Relaxed crystal structures

Ti10RhSb5 (I422), relaxed in r2SCAN:
{"group": "I422", "cell": {"a": 10.472, "c": 5.268}, "sites": [["Ti", "4c", 0, 0.5, 0], ["Ti", "16k", 0.0763, 0.2214, 0.7554], ["Rh", "2a", 0, 0, 0], ["Sb", "2b", 0, 0, 0.5], ["Sb", "8j", 0.3368, 0.8368, 0.25]]}

Ti5B8C (R-3m), relaxed in r2SCAN:
{"group": "R-3m", "cell": {"a": 3.031, "c": 46.205}, "sites": [["Ti", "3a", 0, 0, 0], ["Ti", "6c", 0, 0, 0.0697], ["Ti", "6c", 0, 0, 0.1408], ["C", "3b", 0, 0, 0.5], ["B", "6c", 0, 0, 0.3681], ["B", "6c", 0, 0, 0.2984], ["B", "6c", 0, 0, 0.4373], ["B", "6c", 0, 0, 0.2285]]}

Ti5B8N (R-3m), relaxed in r2SCAN:
{"group": "R-3m", "cell": {"a": 3.011, "c": 46.374}, "sites": [["Ti", "3a", 0, 0, 0], ["Ti", "6c", 0, 0, 0.0697], ["Ti", "6c", 0, 0, 0.1396], ["N", "3b", 0, 0, 0.5], ["B", "6c", 0, 0, 0.368], ["B", "6c", 0, 0, 0.2984], ["B", "6c", 0, 0, 0.4371], ["B", "6c", 0, 0, 0.2283]]}

Ti5TaB9 (Cmcm), relaxed in r2SCAN:
{"group": "Cmcm", "cell": {"a": 9.747, "b": 19.066, "c": 3.04}, "sites": [["Ti", "4c", 0, 0.4318, 0.25], ["Ti", "8g", 0.3333, 0.4312, 0.25], ["Ta", "4c", 0, 0.704, 0.25], ["Ti", "8g", 0.3329, 0.7034, 0.25], ["B", "4c", 0, 0.0231, 0.25], ["B", "8g", 0.3331, 0.0229, 0.25], ["B", "4c", 0, 0.1154, 0.25], ["B", "8g", 0.3324, 0.1145, 0.25], ["B", "4c", 0, 0.8364, 0.25], ["B", "8g", 0.3316, 0.8368, 0.25]]}

Ti5WB9 (Cmcm), relaxed in r2SCAN:
{"group": "Cmcm", "cell": {"a": 9.647, "b": 18.908, "c": 3.035}, "sites": [["Ti", "4c", 0, 0.4309, 0.25], ["Ti", "8g", 0.3317, 0.4305, 0.25], ["W", "4c", 0, 0.7037, 0.25], ["Ti", "8g", 0.3327, 0.7043, 0.25], ["B", "4c", 0, 0.0235, 0.25], ["B", "8g", 0.3345, 0.0231, 0.25], ["B", "4c", 0, 0.1162, 0.25], ["B", "8g", 0.3339, 0.1153, 0.25], ["B", "4c", 0, 0.8346, 0.25], ["B", "8g", 0.3337, 0.8347, 0.25]]}

Ti5B9C (Amm2), relaxed in r2SCAN:
{"group": "Amm2", "cell": {"a": 3.24, "b": 14.973, "c": 5.189}, "sites": [["Ti", "2a", 0, 0, 0], ["Ti", "4d", 0, 0.1995, 0.0043], ["Ti", "4d", 0, 0.4003, 0.0029], ["C", "2b", 0.5, 0, 0.3351], ["B", "4e", 0.5, 0.1989, 0.3382], ["B", "4e", 0.5, 0.4008, 0.335], ["B", "2b", 0.5, 0, 0.6593], ["B", "4e", 0.5, 0.2005, 0.6718], ["B", "4e", 0.5, 0.4029, 0.6725]]}

Ti5CrB9 (Cmcm), relaxed in r2SCAN:
{"group": "Cmcm", "cell": {"a": 9.553, "b": 18.709, "c": 3.015}, "sites": [["Ti", "4c", 0, 0.4295, 0.25], ["Ti", "8g", 0.3303, 0.4298, 0.25], ["Cr", "4c", 0, 0.7032, 0.25], ["Ti", "8g", 0.3342, 0.7057, 0.25], ["B", "4c", 0, 0.0235, 0.25], ["B", "8g", 0.3357, 0.0235, 0.25], ["B", "4c", 0, 0.1168, 0.25], ["B", "8g", 0.3367, 0.1176, 0.25], ["B", "4c", 0, 0.8336, 0.25], ["B", "8g", 0.338, 0.833, 0.25]]}

Ti11B18C2 (R-3m), relaxed in r2SCAN:
{"group": "R-3m", "cell": {"a": 3.03, "c": 102.066}, "sites": [["Ti", "3a", 0, 0, 0], ["Ti", "6c", 0, 0, 0.3572], ["Ti", "6c", 0, 0, 0.3895], ["Ti", "6c", 0, 0, 0.4211], ["Ti", "6c", 0, 0, 0.4527], ["Ti", "6c", 0, 0, 0.4842], ["C", "6c", 0, 0, 0.321], ["B", "6c", 0, 0, 0.0403], ["B", "6c", 0, 0, 0.072], ["B", "6c", 0, 0, 0.1035], ["B", "6c", 0, 0, 0.1351], ["B", "6c", 0, 0, 0.1667], ["B", "6c", 0, 0, 0.1982], ["B", "6c", 0, 0, 0.2298], ["B", "6c", 0, 0, 0.2613], ["B", "6c", 0, 0, 0.2926]]}

Ti11B18C2 (P-6m2), relaxed in r2SCAN:
{"group": "P-6m2", "cell": {"a": 3.03, "c": 34.028}, "sites": [["Ti", "1a", 0, 0, 0], ["Ti", "2g", 0, 0, 0.0946], ["Ti", "2g", 0, 0, 0.1912], ["C", "2h", "1/3", "2/3", 0.2263], ["Ti", "2i", "2/3", "1/3", 0.2615], ["Ti", "2i", "2/3", "1/3", 0.3581], ["Ti", "2i", "2/3", "1/3", 0.4526], ["B", "2h", "1/3", "2/3", 0.0472], ["B", "2h", "1/3", "2/3", 0.1413], ["B", "2i", "2/3", "1/3", 0.0474], ["B", "2i", "2/3", "1/3", 0.1423], ["B", "2h", "1/3", "2/3", 0.3114], ["B", "2h", "1/3", "2/3", 0.4055], ["B", "2g", 0, 0, 0.3104], ["B", "2g", 0, 0, 0.4053], ["B", "1b", 0, 0, 0.5], ["B", "1d", "1/3", "2/3", 0.5]]}

Ti11B18C2 (Immm), relaxed in r2SCAN:
{"group": "Immm", "cell": {"a": 3.221, "b": 55.285, "c": 2.994}, "sites": [["Ti", "2a", 0, 0, 0], ["Ti", "4h", 0, 0.0474, 0.5], ["Ti", "4g", 0, 0.0949, 0], ["Ti", "4h", 0, 0.1424, 0.5], ["Ti", "4g", 0, 0.1896, 0], ["Ti", "4h", 0, 0.2348, 0.5], ["B", "4g", 0, 0.4842, 0], ["B", "4h", 0, 0.4684, 0.5], ["B", "4h", 0, 0.4368, 0.5], ["B", "4g", 0, 0.4209, 0], ["B", "4g", 0, 0.3893, 0], ["B", "4h", 0, 0.3735, 0.5], ["B", "4h", 0, 0.342, 0.5], ["B", "4g", 0, 0.3261, 0], ["B", "4g", 0, 0.2944, 0], ["C", "4h", 0, 0.2784, 0.5]]}
